Relaxed structures: Fm-3m Rb2Te(110) on I-42d CuGaSe2(101)

2 cells of Rb2Te(110) on 3 of CuGaSe2(101), with [1-12] along [1-3-1]; the film is strained by +3.1% and −1.1% in the plane and −0.9% along its normal. The learned potential PET-MAD placed the film on the substrate, for up to three pairs of terminations. DFT then relaxed up to 6 Å on each side of the interface, with the rest of the substrate held and the rest of the film rigid, and the same atoms of each slab alone.

The interface (30 Cu, 30 Ga, 24 Rb, 60 Se and 12 Te atoms), relaxed in r2SCAN+rVV10:
156
Lattice="8.3915 6.1885 0 -8.3915 6.1885 0 0 0 56" pbc="T T F"
Se -1.78 1.667 7.542
Se -4.577 7.855 7.542
Se 1.018 7.855 7.542
Cu -0.081 0.382 8.233
Cu -2.878 6.571 8.233
Cu 2.717 6.571 8.233
Cu -0.322 2.949 8.828
Cu -3.119 9.137 8.828
Cu 2.475 9.137 8.828
Se -6.889 5.226 9.125
Se -1.294 5.226 9.125
Se 4.3 5.226 9.125
Ga -5.51 7.199 9.634
Ga 0.085 7.199 9.634
Ga 5.679 7.199 9.634
Se 1.42 2.841 10.379
Se -1.377 9.029 10.379
Se 4.217 9.029 10.379
Ga -2.793 4.752 10.975
Ga 2.802 4.752 10.975
Ga 0.004 10.941 10.975
Se -4.199 6.607 11.614
Se 1.395 6.607 11.614
Se 6.989 6.607 11.614
Cu -0.005 2.265 12.217
Cu -2.803 8.454 12.217
Cu 2.792 8.454 12.217
Se -1.377 4.126 12.841
Se 4.217 4.126 12.841
Se 1.42 10.314 12.841
Cu -5.594 5.989 13.464
Cu 0 5.989 13.464
Cu 5.594 5.989 13.464
Se 1.399 1.654 14.069
Se -1.399 7.842 14.069
Se 4.196 7.842 14.069
Ga -2.797 3.527 14.712
Ga 2.797 3.527 14.712
Ga 0 9.715 14.712
Se -4.217 5.39 15.336
Se 1.377 5.39 15.336
Se 6.971 5.39 15.336
Ga 0 1.065 15.96
Ga -2.797 7.253 15.96
Ga 2.797 7.253 15.96
Se -1.399 2.938 16.603
Se -4.196 9.126 16.603
Se 1.399 9.126 16.603
Cu -5.594 4.791 17.207
Cu 0 4.791 17.207
Cu 5.594 4.791 17.207
Se -6.971 6.654 17.831
Se -1.377 6.654 17.831
Se 4.217 6.654 17.831
Cu -2.797 2.329 18.455
Cu 2.797 2.329 18.455
Cu 0 8.518 18.455
Se -4.196 4.183 19.059
Se 1.399 4.183 19.059
Se -1.399 10.371 19.059
Ga -2.797 6.055 19.702
Ga 2.797 6.055 19.702
Ga 0 12.244 19.702
Se -1.42 1.73 20.326
Se -4.217 7.919 20.326
Se 1.377 7.919 20.326
Ga 0 3.593 20.95
Ga -2.797 9.782 20.95
Ga 2.797 9.782 20.95
Se -6.993 5.466 21.593
Se -1.399 5.466 21.593
Se 4.196 5.466 21.593
Cu -5.594 7.32 22.197
Cu 0 7.32 22.197
Cu 5.594 7.32 22.197
Se 1.42 2.994 22.821
Se -1.377 9.183 22.821
Se 4.217 9.183 22.821
Cu -2.797 4.858 23.445
Cu 2.797 4.858 23.445
Cu 0 11.046 23.445
Se -4.196 6.711 24.049
Se 1.399 6.711 24.049
Se 6.993 6.711 24.049
Ga 0 2.396 24.692
Ga -2.797 8.584 24.692
Ga 2.797 8.584 24.692
Se -1.42 4.259 25.316
Se 4.174 4.259 25.316
Se 1.377 10.447 25.316
Ga -5.594 6.122 25.94
Ga 0 6.122 25.94
Ga 5.594 6.122 25.94
Se 1.399 1.811 26.587
Se -1.38 7.994 26.569
Se 4.191 8.002 26.584
Cu -2.762 3.63 27.202
Cu 2.796 3.662 27.226
Cu 0.018 9.841 27.212
Se -4.189 5.473 27.799
Se 1.441 5.564 27.795
Se 7.063 5.552 27.79
Cu -2.714 7.248 28.403
Cu 0.004 1.254 28.482
Cu 2.758 7.474 28.451
Se -3.986 9.239 28.881
Se -1.371 3.116 29.089
Se 1.265 9.213 29.159
Ga -5.609 4.853 29.652
Ga 0.005 5.019 29.668
Ga 5.65 5.056 29.692
Ga 2.496 2.627 30.134
Se 4.267 6.922 30.228
Se -7 6.762 30.338
Se -1.475 6.751 30.368
Ga -2.717 2.558 31.052
Ga -0.167 8.654 31.123
Se 1.649 4.423 31.346
Se -4.438 4.18 31.599
Se -1.638 10.49 31.66
Te -1.479 2.206 33.349
Rb 4.105 6.122 33.311
Rb -7.263 5.478 33.407
Rb -2.633 6.058 33.43
Te 0.584 8.082 33.592
Rb 0.736 4.726 34.44
Rb -2.408 8.773 36.317
Rb -2.828 2.343 36.587
Te -4.638 5.588 36.596
Te 3.561 5.329 36.767
Rb 1.822 8.642 36.773
Rb 1.751 2.217 36.9
Te -0.591 2.404 39.596
Rb -6.915 5.5 39.596
Rb -2.659 5.5 39.595
Rb 1.476 5.5 39.596
Rb 5.732 5.5 39.595
Te -0.591 8.593 39.596
Rb -2.719 2.405 42.57
Rb 1.536 2.406 42.569
Te -4.786 5.498 42.57
Te 3.605 5.498 42.57
Rb -2.719 8.594 42.57
Rb 1.536 8.594 42.569
Rb -6.935 5.504 45.492
Rb -2.639 5.505 45.497
Rb 1.457 5.504 45.492
Rb 5.753 5.505 45.497
Te -0.6 2.412 45.615
Te -0.6 8.601 45.615
Te -4.796 5.51 48.362
Te 3.595 5.51 48.362
Rb -2.875 2.411 48.466
Rb 1.668 2.42 48.475
Rb -2.875 8.599 48.466
Rb 1.668 8.608 48.475

The strained slab of Fm-3m Rb2Te(110) alone (24 Rb and 12 Te atoms), relaxed in r2SCAN+rVV10:
36
Lattice="8.3915 6.1885 0 -8.3915 6.1885 0 0 0 28" pbc="T T F"
Rb -7.079 5.509 6.616
Rb -2.536 5.518 6.608
Rb 1.312 5.509 6.616
Rb 5.855 5.518 6.608
Te -0.611 2.421 6.721
Te -0.61 8.609 6.721
Te -4.804 5.51 9.468
Te 3.587 5.51 9.468
Rb -2.749 2.413 9.588
Rb 1.547 2.415 9.584
Rb -2.749 8.601 9.588
Rb 1.547 8.603 9.584
Te -0.598 2.408 12.513
Rb -6.923 5.503 12.513
Rb -2.667 5.504 12.512
Rb 1.468 5.503 12.513
Rb 5.724 5.504 12.512
Te -0.598 8.596 12.513
Rb -2.727 2.409 15.487
Rb 1.528 2.409 15.486
Te -4.794 5.502 15.487
Te 3.597 5.502 15.487
Rb -2.727 8.597 15.487
Rb 1.528 8.598 15.486
Rb -6.943 5.507 18.409
Rb -2.647 5.509 18.414
Rb 1.449 5.507 18.409
Rb 5.745 5.509 18.414
Te -0.608 2.415 18.532
Te -0.608 8.604 18.532
Te -4.804 5.514 21.279
Te 3.587 5.514 21.279
Rb -2.882 2.414 21.383
Rb 1.66 2.423 21.392
Rb -2.883 8.602 21.383
Rb 1.66 8.612 21.392

The interface (30 Cu, 30 Ga, 24 Rb, 60 Se and 12 Te atoms), relaxed in r2SCAN+rVV10:
156
Lattice="8.3915 6.1885 0 -8.3915 6.1885 0 0 0 56" pbc="T T F"
Se -6.977 5.305 7.414
Se -1.382 5.305 7.414
Se 4.212 5.305 7.414
Se 1.314 2.914 8.425
Se -1.483 9.103 8.425
Se 4.111 9.103 8.425
Ga -5.987 7.027 8.602
Ga -0.393 7.027 8.602
Ga 5.201 7.027 8.602
Ga -2.809 4.657 9.199
Ga 2.785 4.657 9.199
Ga -0.012 10.845 9.199
Se -4.11 6.612 9.978
Se 1.484 6.612 9.978
Se 7.079 6.612 9.978
Cu 0.112 2.336 10.418
Cu -2.685 8.524 10.418
Cu 2.91 8.524 10.418
Se -1.396 4.105 11.116
Se 4.198 4.105 11.116
Se 1.401 10.294 11.116
Cu -5.627 5.978 11.731
Cu -0.032 5.978 11.731
Cu 5.562 5.978 11.731
Se 1.394 1.666 12.35
Se -1.404 7.855 12.35
Se 4.191 7.855 12.35
Ga -2.797 3.527 12.991
Ga 2.797 3.527 12.991
Ga 0 9.715 12.991
Se -4.217 5.39 13.614
Se 1.377 5.39 13.614
Se 6.971 5.39 13.614
Ga 0 1.065 14.238
Ga -2.797 7.253 14.238
Ga 2.797 7.253 14.238
Se -1.399 2.938 14.881
Se -4.196 9.126 14.881
Se 1.399 9.126 14.881
Cu -5.594 4.791 15.486
Cu 0 4.791 15.486
Cu 5.594 4.791 15.486
Se -6.971 6.654 16.11
Se -1.377 6.654 16.11
Se 4.217 6.654 16.11
Cu -2.797 2.329 16.733
Cu 2.797 2.329 16.733
Cu 0 8.518 16.733
Se -4.196 4.183 17.338
Se 1.399 4.183 17.338
Se -1.399 10.371 17.338
Ga -2.797 6.055 17.981
Ga 2.797 6.055 17.981
Ga 0 12.244 17.981
Se -1.42 1.73 18.605
Se -4.217 7.919 18.605
Se 1.377 7.919 18.605
Ga 0 3.593 19.228
Ga -2.797 9.782 19.228
Ga 2.797 9.782 19.228
Se -6.993 5.466 19.872
Se -1.399 5.466 19.872
Se 4.196 5.466 19.872
Cu -5.594 7.32 20.476
Cu 0 7.32 20.476
Cu 5.594 7.32 20.476
Se 1.42 2.994 21.1
Se -1.377 9.183 21.1
Se 4.217 9.183 21.1
Cu -2.797 4.858 21.724
Cu 2.797 4.858 21.724
Cu 0 11.046 21.724
Se -4.196 6.711 22.328
Se 1.399 6.711 22.328
Se 6.993 6.711 22.328
Ga 0 2.396 22.971
Ga -2.797 8.584 22.971
Ga 2.797 8.584 22.971
Se -1.42 4.259 23.595
Se 4.174 4.259 23.595
Se 1.377 10.447 23.595
Ga -5.594 6.122 24.219
Ga 0 6.122 24.219
Ga 5.594 6.122 24.219
Se 1.399 1.806 24.862
Se -1.399 7.995 24.862
Se 4.196 7.995 24.862
Cu -2.797 3.66 25.466
Cu 2.797 3.66 25.466
Cu 0 9.848 25.466
Se -4.174 5.523 26.09
Se 1.42 5.523 26.09
Se 7.014 5.523 26.09
Cu -0.024 1.214 26.714
Cu 2.853 7.338 26.749
Cu -2.821 7.393 26.698
Se 1.468 9.232 27.227
Se -1.451 3.043 27.341
Se -4.186 9.269 27.305
Ga -5.574 4.892 27.989
Ga -0.003 4.87 27.95
Ga 5.633 4.922 27.97
Se -6.975 6.81 28.535
Se -1.377 6.795 28.502
Se 4.274 6.808 28.603
Ga 0.155 8.596 29.138
Ga 2.83 2.486 29.212
Ga -2.742 2.525 29.347
Cu 2.397 6.335 29.848
Se -1.174 10.607 29.773
Se 1.324 4.26 29.887
Se -4.245 4.372 29.973
Cu -3.132 6.516 29.98
Cu -0.297 0.524 30.102
Cu -2.739 9.268 30.659
Se 1.282 7.964 31.065
Se -4.459 7.985 31.218
Se -1.623 1.939 31.368
Cu 2.718 9.776 31.71
Cu 0.348 3.147 31.836
Rb 3.934 6.522 33.216
Rb -0.375 6.478 33.593
Rb -0.119 0.132 33.767
Te 1.644 3.482 33.938
Rb -4.608 6.593 34.138
Te 2.154 9.724 34.143
Rb 3.987 3.486 36.718
Te 6.1 6.409 36.668
Te -2.264 6.555 36.784
Rb -0.205 9.559 36.812
Rb -4.159 3.329 36.927
Rb -0.351 3.381 36.855
Rb -0.142 0.285 39.733
Te 1.927 3.378 39.734
Rb -4.398 6.473 39.735
Rb -0.142 6.474 39.733
Rb 3.994 6.473 39.735
Te 1.927 9.566 39.734
Rb -4.338 3.38 42.707
Rb -0.202 3.379 42.709
Rb 4.053 3.38 42.707
Te -2.269 6.472 42.708
Te 6.122 6.472 42.708
Rb -0.202 9.567 42.709
Rb -0.122 0.291 45.635
Rb -4.418 6.478 45.63
Rb -0.122 6.479 45.635
Rb 3.974 6.478 45.63
Te 1.917 3.386 45.754
Te 1.917 9.574 45.754
Te -2.279 6.484 48.501
Te 6.112 6.484 48.501
Rb -4.206 3.394 48.614
Rb -0.357 3.384 48.605
Rb 4.185 3.394 48.614
Rb -0.357 9.573 48.605
